Relaxed structures: FePd2Au

In FePd2Au, one Fe atom in 8 was replaced by Al, Mn or Ru. All runs used one cell of 32 atoms, in which the atoms and the lattice relaxed.

Al substituting for Fe in FePd2Au (P4/mmm), 1 in 8, spin-polarized, relaxed in PBEsol:
{"group": "I4/mmm", "cell": {"a": 7.874, "c": 15.023}, "sites": [["Al", "2a", 0, 0, 0], ["Au", "4d", 0, 0.5, 0.25], ["Au", "4e", 0, 0, 0.2478], ["Au", "8f", 0.25, 0.25, 0.25], ["Fe", "2b", 0, 0, 0.5], ["Fe", "4c", 0, 0.5, 0], ["Fe", "8h", 0.2409, 0.2409, 0.5], ["Pd", "16n", 0, 0.2491, 0.1105], ["Pd", "16n", 0, 0.2502, 0.3853]]}

Mn substituting for Fe in FePd2Au (P4/mmm), 1 in 8, spin-polarized, relaxed in PBEsol:
{"group": "I4/mmm", "cell": {"a": 7.842, "c": 15.154}, "sites": [["Au", "4d", 0, 0.5, 0.25], ["Au", "4e", 0, 0, 0.2485], ["Au", "8f", 0.25, 0.25, 0.25], ["Fe", "2b", 0, 0, 0.5], ["Fe", "4c", 0, 0.5, 0], ["Fe", "8h", 0.2438, 0.2438, 0.5], ["Mn", "2a", 0, 0, 0], ["Pd", "16n", 0, 0.2497, 0.3859], ["Pd", "16n", 0, 0.251, 0.1124]]}

Ru substituting for Fe in FePd2Au (P4/mmm), 1 in 8, spin-polarized, relaxed in PBEsol:
{"group": "I4/mmm", "cell": {"a": 7.836, "c": 15.194}, "sites": [["Au", "4d", 0, 0.5, 0.25], ["Au", "4e", 0, 0, 0.2524], ["Au", "8f", 0.25, 0.25, 0.25], ["Fe", "2b", 0, 0, 0.5], ["Fe", "4c", 0, 0.5, 0], ["Fe", "8h", 0.2428, 0.2428, 0], ["Pd", "16n", 0, 0.2493, 0.3887], ["Pd", "16n", 0, 0.2523, 0.1158], ["Ru", "2a", 0, 0, 0]]}
